Relaxed surfaces of BaC12Zr16O8 (R-3m)

Miller indices refer to the conventional cell with roughly a = 6.6 Å, c = 43.4 Å. A slab's termination, or an adsorbate's site, needn't be the most stable one. Unless it was free, the lattice is the bulk crystal's, which may come from another functional.

A (0001) slab (2 Ba, 24 C, 16 O and 32 Zr atoms), relaxed in r2SCAN:
74
Lattice="6.5962 0 0 0 11.425 0 0 0 30.3465" pbc="T T F"
Ba 0 11.412 8.247
O 1.567 0.899 9.941
O 5.029 0.899 9.941
O 0 9.627 9.951
O 0 3.787 10.069
O 3.298 3.787 10.055
O 1.646 6.677 10.066
O 4.951 6.677 10.066
O 3.298 9.543 10.079
Zr 1.651 4.767 11.014
Zr 4.946 4.767 11.014
Zr 3.298 7.622 11.033
Zr 3.298 1.916 11.064
Zr 0 7.602 11.053
Zr 0 1.934 11.156
Zr 1.679 10.451 11.176
Zr 4.917 10.451 11.176
C 0 -0.001 12.446
C 3.298 0.01 12.415
C 1.665 2.842 12.39
C 4.932 2.842 12.39
C 0 5.727 12.386
C 3.298 5.712 12.391
C 1.643 8.571 12.414
C 4.953 8.571 12.414
Zr 1.649 0.953 13.84
Zr 4.947 0.953 13.84
Zr 0 3.819 13.809
Zr 3.298 3.814 13.795
Zr 1.65 6.663 13.798
Zr 4.947 6.663 13.798
Zr 0 9.514 13.841
Zr 3.298 9.511 13.859
C 0 1.904 15.173
C 3.298 1.904 15.173
C 1.649 4.758 15.15
C 4.947 4.758 15.15
C 0 7.617 15.173
C 3.298 7.617 15.173
C 1.649 10.475 15.197
C 4.947 10.475 15.197
Zr 1.649 2.855 16.507
Zr 4.947 2.855 16.507
Zr 0 5.72 16.505
Zr 3.298 5.722 16.488
Zr 1.65 8.57 16.548
Zr 4.947 8.57 16.548
Zr 0 11.415 16.538
Zr 3.298 11.419 16.551
C 0 3.809 17.9
C 3.298 3.798 17.932
C 1.643 6.662 17.932
C 4.953 6.662 17.932
C 1.665 0.966 17.957
C 4.932 0.966 17.957
C 0 9.507 17.961
C 3.298 9.521 17.955
Zr 0 1.874 19.19
Zr 1.679 4.782 19.17
Zr 4.917 4.782 19.17
Zr 3.298 1.892 19.283
Zr 0 7.631 19.294
Zr 3.298 7.611 19.313
Zr 1.651 10.467 19.333
Zr 4.946 10.467 19.333
O 0 0.022 20.278
O 3.298 0.021 20.292
O 3.298 5.69 20.267
O 1.646 8.556 20.281
O 4.951 8.556 20.281
O 1.567 2.909 20.406
O 5.029 2.909 20.406
O 0 5.606 20.395
Ba 0 3.821 22.099

A (0001) slab with Ba beyond the crystal's formula (2 Ba, 12 C, 8 O and 16 Zr atoms), relaxed in r2SCAN:
38
Lattice="6.5962 0 0 -3.2981 5.7125 0 0 0 30.3465" pbc="T T F"
Ba 0 0 8.185
O 1.571 0.907 9.93
O 5.025 0.907 9.93
O 3.298 3.898 9.93
O 0 3.808 10.069
Zr 0 1.935 11.145
Zr 3.298 1.904 11.07
Zr -1.623 4.745 11.145
Zr 1.623 4.745 11.145
C 0 0 12.421
C 3.298 0.025 12.385
C 1.671 2.844 12.385
C 4.926 2.844 12.385
Zr 1.65 0.952 13.828
Zr 4.947 0.952 13.828
Zr 3.298 3.808 13.828
Zr 0 3.808 13.853
C 0 1.904 15.173
C 3.298 1.904 15.173
C -1.649 4.76 15.173
C 1.649 4.76 15.173
Zr 0 0 16.493
Zr 3.298 0.001 16.518
Zr 1.65 2.856 16.518
Zr 4.947 2.856 16.518
C 0 3.808 17.926
C 1.671 0.965 17.961
C 4.926 0.965 17.961
C 3.298 3.783 17.961
Zr 0 1.874 19.201
Zr -1.675 4.776 19.201
Zr 1.675 4.776 19.201
Zr 3.298 1.904 19.277
O 0 0 20.277
O -1.571 2.901 20.416
O 1.571 2.901 20.416
O 0 5.623 20.416
Ba 0 3.808 22.161
